Relaxed surfaces of CaCo2O4 (Pmmn)

Miller indices refer to the conventional cell with roughly a = 5.6 Å, b = 10.8 Å, c = 4.9 Å. A slab's termination, or an adsorbate's site, needn't be the most stable one. Unless it was free, the lattice is the bulk crystal's, which may come from another functional.

A (201) slab (20 Ca, 40 Co and 80 O atoms), relaxed in r2SCAN+U:
140
Lattice="10.8075 0 0 0 11.3118 0 0 0 27.9454" pbc="T T F"
Ca 8.106 1.6 7.669
O 6.479 0.035 8.333
O 9.733 0.035 8.333
O 6.287 5.657 8.279
O 9.924 5.657 8.279
O 6.313 8.492 8.306
O 9.898 8.492 8.306
O 6.425 2.829 8.362
O 9.787 2.829 8.362
Ca 8.106 9.711 8.761
Co 5.51 1.418 9.138
Co 10.702 1.418 9.138
Co 5.478 4.257 9.097
Co 10.733 4.257 9.097
Co 5.43 7.087 9.105
Co 10.781 7.087 9.105
Co 5.458 9.9 9.127
Co 10.753 9.9 9.127
Ca 8.106 5.868 9.51
O 0.968 0.001 9.874
O 4.436 0.001 9.874
O 1.079 2.795 9.884
O 4.325 2.795 9.884
O 1 5.662 9.868
O 4.404 5.662 9.868
O 0.954 8.521 9.915
O 4.45 8.521 9.915
Ca 2.702 4.371 10.41
Ca 2.702 1.159 10.6
O 6.363 4.254 10.716
O 9.849 4.254 10.716
O 6.397 7.047 10.685
O 9.814 7.047 10.685
O 6.45 9.918 10.701
O 9.761 9.918 10.701
O 6.345 1.46 10.76
O 9.867 1.46 10.76
Ca 8.106 2.805 11.284
Ca 2.702 8.669 11.347
Co 0.001 0.001 11.534
Co 5.403 0.001 11.534
Co 0.091 2.847 11.534
Co 5.313 2.847 11.534
Co 0.025 5.685 11.516
Co 5.378 5.685 11.516
Co 5.469 8.487 11.518
Co 10.742 8.487 11.518
O 1.096 4.288 12.349
O 4.307 4.288 12.349
O 1.044 7.113 12.331
O 4.36 7.113 12.331
O 0.954 9.884 12.32
O 4.45 9.884 12.32
O 1.052 1.415 12.361
O 4.352 1.415 12.361
Ca 8.106 10.018 12.402
O 6.42 2.855 13.104
O 9.792 2.855 13.104
O 6.409 0.006 13.151
O 9.802 0.006 13.151
O 6.34 5.687 13.159
O 9.872 5.687 13.159
O 6.448 8.483 13.182
O 9.763 8.483 13.182
Ca 2.702 5.743 13.289
Ca 8.106 6.911 13.865
Co 5.45 1.413 13.965
Co 10.762 1.413 13.965
Co 0 4.258 13.973
Co 5.404 4.258 13.973
Co 0.046 7.104 13.981
Co 5.358 7.104 13.981
Co 0 9.914 13.973
Co 5.404 9.914 13.973
Ca 2.702 1.606 14.081
Ca 8.106 2.774 14.656
O 1.044 0.034 14.763
O 4.359 0.034 14.763
O 0.936 2.829 14.787
O 4.468 2.829 14.787
O 1.016 5.662 14.841
O 4.388 5.662 14.841
O 1.005 8.51 14.795
O 4.399 8.51 14.795
Ca 2.702 9.81 15.543
O 6.448 1.403 15.614
O 9.764 1.403 15.614
O 6.5 4.228 15.596
O 9.711 4.228 15.596
O 6.455 7.102 15.584
O 9.756 7.102 15.584
O 6.358 9.945 15.626
O 9.853 9.945 15.626
Co 0.066 0.029 16.428
Co 5.338 0.029 16.428
Co 5.429 2.831 16.429
Co 10.782 2.831 16.429
Co 5.495 5.67 16.412
Co 10.716 5.67 16.412
Co -0.001 8.515 16.412
Co 5.404 8.515 16.412
Ca 8.106 11.159 16.599
Ca 2.702 5.712 16.661
O 0.959 4.262 17.229
O 4.445 4.262 17.229
O 0.941 7.057 17.185
O 4.463 7.057 17.185
O 1.046 9.91 17.244
O 4.357 9.91 17.244
O 0.993 1.47 17.26
O 4.411 1.47 17.26
Ca 8.106 7.357 17.346
Ca 8.106 4.146 17.536
O 6.358 11.307 18.03
O 9.853 11.307 18.03
O 6.404 2.854 18.078
O 9.808 2.854 18.078
O 6.482 5.721 18.062
O 9.729 5.721 18.062
O 6.372 8.515 18.072
O 9.839 8.515 18.072
Ca 2.702 2.648 18.436
Co 0.026 1.429 18.84
Co 5.378 1.429 18.84
Co 0.075 4.259 18.848
Co 5.329 4.259 18.848
Co 0.106 7.098 18.808
Co 5.298 7.098 18.808
Co 0.055 9.928 18.818
Co 5.349 9.928 18.818
Ca 2.702 10.117 19.184
O 0.909 0.024 19.639
O 4.495 0.024 19.639
O 1.021 5.688 19.583
O 4.383 5.688 19.583
O 1.075 8.481 19.612
O 4.329 8.481 19.612
O 0.883 2.86 19.667
O 4.521 2.86 19.667
Ca 2.702 6.916 20.277

A (011) slab (12 Ca, 24 Co and 48 O atoms), relaxed in r2SCAN+U with the first 33 atoms held:
84
Lattice="5.6494 0 0 0 11.8665 0 0 0 28.5003" pbc="T T F"
Ca 1.412 4.422 11.849
O 1.412 0.288 11.976
O 4.237 0.35 11.973
O 0.013 2.495 12.065
O 2.812 2.495 12.065
Ca 1.412 9.995 12.643
O 2.838 8.086 12.819
O 5.636 8.086 12.819
Co 0 0.875 13.13
Co 2.825 0.875 13.13
Co 4.237 6.766 13.098
Co 1.412 6.85 13.162
O 0.013 5.53 13.441
O 2.812 5.53 13.441
Ca 4.237 3.621 13.617
O 2.838 11.121 14.195
O 5.636 11.121 14.195
O 1.412 1.4 14.287
O 4.237 1.462 14.284
Ca 4.237 9.194 14.411
O 4.237 7.013 14.994
O 1.412 7.051 15.042
Co 0 5.796 15.361
Co 2.825 5.796 15.361
Co 1.412 11.678 15.351
Co 4.237 11.781 15.372
O 4.237 4.542 15.68
O 1.412 4.58 15.729
Ca 1.412 2.399 16.312
O 1.412 10.131 16.439
O 4.237 10.193 16.436
O 0.013 0.472 16.528
O 2.812 0.472 16.528
O 1.412 2.134 7.563
O 4.237 2.196 7.567
Ca 1.412 0.011 8.074
O 0.008 10.064 8.425
O 2.817 10.064 8.425
Co 2.835 2.692 8.612
Co 5.639 2.692 8.612
Co 4.237 8.837 8.715
Co 1.412 8.855 8.766
O 2.843 7.563 8.984
O 5.631 7.563 8.984
Ca 4.237 5.698 9.203
O 4.237 3.48 9.727
O 2.826 1.253 9.773
O 5.648 1.253 9.773
O 1.412 3.406 9.774
Ca 4.237 11.243 9.9
O 4.237 9.026 10.543
O 1.412 9.035 10.577
Co 1.412 1.841 10.887
Co 4.237 1.943 10.906
Co 2.826 7.808 10.901
Co 5.648 7.808 10.901
O 4.237 6.557 11.222
O 1.412 6.601 11.269
Ca 1.412 7.992 17.139
O 2.846 6.089 17.282
O 5.629 6.089 17.282
Co 4.237 4.771 17.561
Co 1.412 4.851 17.633
Co 0 10.714 17.587
Co 2.824 10.714 17.587
O 0.012 3.542 17.9
O 2.813 3.542 17.9
Ca 4.237 1.621 18.14
O 2.84 9.089 18.729
O 5.634 9.089 18.729
O 1.412 11.278 18.721
O 4.237 11.31 18.68
Ca 4.237 7.197 18.852
O 1.412 5.013 19.502
O 4.237 5.014 19.457
Co 0.012 3.748 19.752
Co 2.813 3.748 19.752
Co 1.412 9.835 19.845
Co 4.237 9.983 19.899
O 4.237 2.578 20.131
O 1.412 2.589 20.153
Ca 1.412 0.485 20.831
O 0.035 10.517 20.884
O 2.79 10.517 20.884

A (021) slab (12 Ca, 24 Co and 48 O atoms), relaxed in r2SCAN+U with the first 28 atoms held:
84
Lattice="5.6494 0 0 0 14.5892 0 0 0 25.1657" pbc="T T F"
O 1.412 0.858 11.14
O 4.237 0.917 11.156
Ca 4.237 3.177 11.181
O 0.013 5.048 11.597
O 2.812 5.048 11.597
Co 4.237 6.33 11.649
Co 1.412 6.39 11.736
Co 1.412 13.609 11.667
Co 4.237 13.701 11.718
O 2.838 7.673 11.788
O 5.636 7.673 11.788
Ca 1.412 9.544 12.204
O 1.412 11.804 12.229
O 4.237 11.863 12.245
O 0.013 13.878 12.989
O 2.812 13.878 12.989
Ca 1.412 1.189 13.373
O 4.237 3.422 13.427
O 1.412 3.444 13.485
Co 0 4.715 13.507
Co 2.825 4.715 13.507
O 4.237 5.985 13.53
Co 0 12.009 13.507
Co 2.825 12.009 13.507
O 1.412 6.007 13.587
Ca 4.237 8.24 13.642
O 2.838 10.141 14.026
O 5.636 10.141 14.026
O 1.412 3.734 7.258
Ca 4.237 6.478 7.677
O 2.845 8.387 7.985
O 5.629 8.387 7.985
Co 1.412 2.294 8.1
Co 4.237 9.677 8.122
O 4.237 4.406 8.239
Co 1.412 9.681 8.172
O 0.01 10.944 8.218
O 2.815 10.944 8.218
Co 4.237 2.639 8.331
O 1.412 0.442 8.599
O 4.237 0.67 8.566
Ca 1.412 12.755 8.567
O 0.071 2.516 9.385
O 2.754 2.516 9.385
Ca 1.412 4.577 9.522
O 1.412 6.767 9.847
O 4.237 6.781 9.827
Co 2.833 0.681 9.861
Co 5.641 0.681 9.861
Co 2.828 8.035 9.889
Co 5.646 8.035 9.889
O 4.237 9.3 9.922
O 1.412 9.305 9.951
Ca 4.237 11.58 9.997
O 2.836 13.422 10.391
O 5.638 13.422 10.391
O 1.412 12.15 14.789
O 4.237 12.209 14.788
Ca 4.237 14.448 14.853
O 0.011 1.765 15.235
O 2.814 1.765 15.235
Co 4.237 3.05 15.296
Co 1.412 10.314 15.302
Co 1.412 3.095 15.378
O 2.853 4.37 15.426
O 5.621 4.37 15.426
Co 4.237 10.431 15.386
O 1.412 8.504 15.813
Ca 1.412 6.144 15.855
O 4.237 8.61 15.856
O 0.049 10.517 16.629
O 2.776 10.517 16.629
Co 0.006 8.537 16.979
Co 2.819 8.537 16.979
Ca 1.412 12.505 16.983
O 1.412 0.138 17.086
O 4.237 0.167 17.064
Co 0.01 1.388 17.055
Co 2.814 1.388 17.055
O 1.412 2.651 17.208
O 4.237 2.695 17.17
Ca 4.237 5.091 17.316
O 2.849 6.873 17.46
O 5.625 6.873 17.46

A (120) slab (12 Ca, 24 Co and 48 O atoms), relaxed in r2SCAN+U with the first 33 atoms held:
84
Lattice="4.9 0 0 0 15.6354 0 0 0 27.2658" pbc="T T F"
O 0.837 0.707 11.415
O 4.091 8.487 11.455
Co 0 2.389 11.7
Co 0 10.206 11.7
O 0.809 11.926 11.946
O 4.063 4.07 11.985
O 3.261 1.663 12.44
O 1.639 9.5 12.458
Co 2.438 11.262 12.639
Co 2.438 3.374 12.714
Ca 0.69 7.318 12.676
Ca 2.269 15.136 12.676
O 1.639 5.136 12.895
O 3.261 12.973 12.913
O 0.809 2.71 13.407
O 4.063 10.566 13.367
Co 0 4.43 13.653
Co 0 12.247 13.653
O 4.091 6.149 13.898
O 0.837 13.929 13.938
O 3.261 3.723 14.411
O 1.639 11.522 14.392
Ca 4.21 1.542 14.629
Co 2.462 5.486 14.592
Ca 2.631 9.359 14.629
Co 2.462 13.233 14.666
O 3.261 14.995 14.847
O 1.639 7.197 14.866
O 0.837 4.789 15.32
O 4.091 12.569 15.36
Co 0 6.471 15.605
Co 0 14.289 15.605
O 0.809 0.373 15.851
O 0.53 12.128 7.688
Co 4.805 13.703 8.022
O 4.072 15.523 8.076
Ca 2.271 11.156 8.591
O 1.845 5.309 8.666
O 3.198 13.272 8.725
Ca 0.864 3.257 8.822
Co 2.478 14.973 8.841
Co 2.429 7.002 8.865
O 1.633 1.083 8.991
O 3.168 8.836 9.009
O 4.042 6.572 9.46
O 0.809 14.299 9.509
Co 0.007 0.369 9.714
Co 4.792 8.192 9.769
O 4.109 2.12 9.973
O 0.832 9.854 10.01
O 1.57 7.445 10.435
O 3.25 15.315 10.489
Co 2.463 1.418 10.675
Co 2.425 9.159 10.735
Ca 2.663 5.255 10.769
Ca 4.212 13.082 10.76
O 3.252 10.895 10.94
O 1.637 3.12 10.973
O 4.068 8.146 15.89
O 3.257 5.765 16.349
O 1.642 13.602 16.365
Co 2.444 15.344 16.544
Ca 2.262 3.603 16.598
Co 2.424 7.455 16.633
Ca 0.721 11.469 16.61
O 3.27 1.402 16.823
O 1.633 9.216 16.822
O 0.778 6.798 17.33
O 4.066 14.608 17.289
Co 4.856 8.509 17.494
Co 0.032 0.665 17.591
O 4.165 10.166 17.731
O 0.872 2.329 17.824
O 3.261 7.9 18.298
Co 2.56 9.778 18.304
O 1.673 15.6 18.28
Co 2.54 1.667 18.513
O 3.288 3.384 18.626
O 1.95 11.421 18.551
Ca 2.576 13.535 18.565
Ca 4.027 5.65 18.672
O 4.128 1.088 19.25
Co 4.885 2.909 19.297
O 0.614 4.468 19.694

A (100) slab (8 Ca, 16 Co and 32 O atoms), relaxed in r2SCAN+U:
56
Lattice="4.9 0 0 0 10.8075 0 0 0 26.3451" pbc="T T F"
O 3.521 4.422 7.642
O 1.694 6.438 7.687
Co 0.142 5.479 7.753
O 3.847 9.951 8.809
O 0.801 1.088 8.931
Ca 4.27 2.772 8.896
Ca 2.648 8.054 8.87
Co 2.314 0.129 9.009
O 0.923 4.418 9.009
Co 2.564 5.351 8.979
O 4.162 6.383 9.055
Co 4.811 0.002 10.219
O 1.54 9.778 10.205
O 3.213 1.029 10.305
O 1.724 6.436 10.441
O 3.367 4.34 10.456
Co 0.092 5.39 10.454
O 0.781 0.919 11.682
Ca 2.264 2.673 11.738
Ca 0.681 8.081 11.738
O 4.025 9.754 11.651
Co 2.396 10.72 11.692
O 0.906 4.423 11.846
Co 2.535 5.423 11.839
O 4.162 6.37 11.863
O 3.206 0.988 13.077
O 1.586 9.73 13.103
Co 4.836 10.766 13.076
O 3.314 4.327 13.242
Co 0.064 5.362 13.269
O 1.695 6.392 13.268
Co 2.365 0.019 14.506
O 0.738 0.966 14.483
O 3.994 9.827 14.499
Ca 4.219 2.677 14.607
Ca 2.636 8.077 14.607
O 0.875 4.35 14.694
Co 2.504 5.316 14.653
O 4.119 6.323 14.663
O 3.176 1.033 15.904
O 1.533 9.743 15.889
Co 4.808 10.794 15.891
O 1.687 6.433 16.04
O 3.36 4.374 16.14
Co 0.09 5.406 16.126
O 0.738 0.979 17.29
Co 2.586 5.532 17.337
O 3.977 9.822 17.336
O 4.099 6.492 17.414
Ca 0.63 8.176 17.449
Co 2.336 10.755 17.367
Ca 2.252 2.65 17.475
O 1.053 4.547 17.537
Co 4.758 0.075 18.592
O 3.206 1.034 18.658
O 1.379 9.825 18.703
